Relaxed structures from a DFT study of the gas-phase reaction HfCp2Cl2 + cyclo[OSiH2OSiH2OSiH2] → Hf(OSiH2OSiH2OSiH2Cl)Cp2Cl; second reactant: a molecular model of a siloxane ring of three Si, surface modeled: silica

They can include metastable forms and fragments. Learned potentials proposed many of the starting structures.

A free molecule (10 C, 2 Cl, 16 H, 1 Hf, 3 O and 3 Si atoms, singlet), relaxed in ωB97X-D3(BJ):
35
pbc="F F F"
Hf -0.107 -0.16 0.916
C 0.955 0.333 3.141
H 0.405 0.104 4.053
C 0.892 1.554 2.415
H 0.294 2.428 2.674
C 1.79 1.453 1.319
H 1.952 2.21 0.553
C 2.358 0.165 1.335
H 3.043 -0.24 0.592
C 1.837 -0.535 2.462
H 2.076 -1.561 2.741
C -1.876 -1.925 1.306
H -1.626 -2.955 1.06
C -1.644 -1.287 2.544
H -1.221 -1.754 3.433
C -2.078 0.066 2.427
H -2.05 0.821 3.212
C -2.581 0.249 1.118
H -2.961 1.182 0.703
C -2.436 -0.973 0.417
H -2.685 -1.147 -0.63
Cl 0.779 -2.001 -0.393
O -0.365 1.119 -0.555
Si -0.77 1.995 -1.843
H -2.144 2.538 -1.659
H 0.188 3.107 -2.049
O -0.782 1.078 -3.201
Si -0.688 -0.475 -3.674
H -1.414 -1.347 -2.725
H -1.266 -0.573 -5.032
O 0.864 -0.976 -3.774
Si 2.425 -0.806 -3.392
H 3.203 -0.58 -4.628
H 2.924 -1.974 -2.645
Cl 2.708 0.866 -2.223

The reactants' complex (10 C, 2 Cl, 16 H, 1 Hf, 3 O and 3 Si atoms, singlet), relaxed in ωB97X-D3(BJ):
35
pbc="F F F"
Hf 1.021 1.298 -0.09
C 2.35 0.89 -2.154
H 3.435 0.821 -2.092
C 1.605 2.065 -2.408
H 2.011 3.069 -2.516
C 0.231 1.721 -2.423
H -0.602 2.414 -2.541
C 0.127 0.321 -2.218
H -0.799 -0.249 -2.159
C 1.431 -0.193 -2.041
H 1.687 -1.238 -1.875
C 1.236 -0.255 1.868
H 0.369 -0.864 2.122
C 2.252 -0.601 0.949
H 2.335 -1.546 0.415
C 3.168 0.489 0.875
H 4.077 0.526 0.277
C 2.712 1.497 1.757
H 3.176 2.47 1.91
C 1.506 1.051 2.351
H 0.88 1.622 3.036
Cl 1.098 3.684 0.217
Cl -1.307 1.012 0.502
O -4.068 -0.876 0.955
Si -3.891 -0.989 -0.67
H -3.791 0.347 -1.29
H -5.048 -1.734 -1.218
O -2.524 -1.853 -0.985
Si -1.463 -2.57 0.034
H -0.096 -2.086 -0.256
H -1.524 -4.038 -0.157
O -1.852 -2.215 1.583
Si -3.139 -1.394 2.201
H -2.664 -0.261 3.018
H -3.937 -2.333 3.023
